Relaxed surfaces of Fe2Ga (P6222)

Miller indices refer to the conventional cell with roughly a = 4.5 Å, c = 6.5 Å. A slab's termination, or an adsorbate's site, needn't be the most stable one. Unless it was free, the lattice is the bulk crystal's, which may come from another functional.

A (0001) slab (12 Fe and 6 Ga atoms, net moment 30.2 μB), relaxed in r2SCAN:
18
Lattice="4.4345 0 0 -2.2173 3.8404 0 0 0 25.175" pbc="T T F"
Ga 1.109 1.92 6.799
Fe 3.325 0.631 7.151
Fe -1.107 3.209 7.151
Fe 1.09 0.649 9.255
Ga -1.109 1.92 9.307
Fe 1.127 3.192 9.255
Ga 2.217 0 11.466
Fe 0.001 1.261 11.489
Fe 2.216 2.58 11.489
Fe 3.342 0.629 13.686
Ga 1.109 1.92 13.709
Fe -1.125 3.211 13.686
Fe 1.107 0.62 15.92
Ga -1.109 1.92 15.868
Fe 1.111 3.221 15.92
Fe 0.008 1.277 18.024
Fe 2.209 2.564 18.024
Ga 2.217 0 18.376

A (11-21) slab (30 Fe and 15 Ga atoms, net moment 78.5 μB), relaxed in r2SCAN with the first 13 atoms held:
45
Lattice="7.6808 0 0 3.8404 6.9824 0 0 0 23.2817" pbc="T T F"
Ga 5.761 6.973 9.889
Fe 10.891 6.967 9.904
Fe 3.21 4.181 11.275
Ga 5.761 4.176 11.29
Fe 8.312 4.171 11.306
Fe 1.261 1.731 11.641
Ga 3.84 1.731 11.641
Fe 6.419 1.731 11.641
Fe 4.471 6.274 11.976
Fe 7.05 6.263 12.007
Ga 9.601 6.269 11.991
Ga 1.92 3.472 13.393
Fe 7.05 3.477 13.378
Ga 5.709 5.68 7.001
Fe 3.177 5.574 7.182
Fe 8.222 5.559 7.212
Ga 3.887 3.139 7.303
Ga 5.746 0.746 7.507
Fe 9.014 3.143 7.474
Fe 6.517 3.242 7.465
Fe 0.615 0.767 7.809
Fe 3.186 0.76 7.829
Fe 4.439 4.859 9.197
Fe 7.039 4.89 9.184
Ga 9.579 4.887 9.254
Fe 2.595 2.439 9.519
Fe 5.14 2.424 9.478
Ga 7.69 2.438 9.565
Fe 4.471 0.033 9.836
Fe 4.471 3.429 13.446
Ga 7.69 1.024 13.716
Fe 2.595 1.023 13.763
Fe 5.14 1.038 13.804
Ga 5.738 5.558 14.028
Fe 3.198 5.554 14.098
Fe 8.279 5.585 14.085
Fe 3.186 2.701 15.452
Fe 8.296 2.695 15.473
Fe 6.517 0.22 15.816
Fe 1.333 0.318 15.808
Ga 5.746 2.716 15.775
Ga 3.887 0.323 15.979
Fe 4.382 4.886 16.07
Fe 7.017 4.871 16.1
Ga 9.55 4.764 16.28
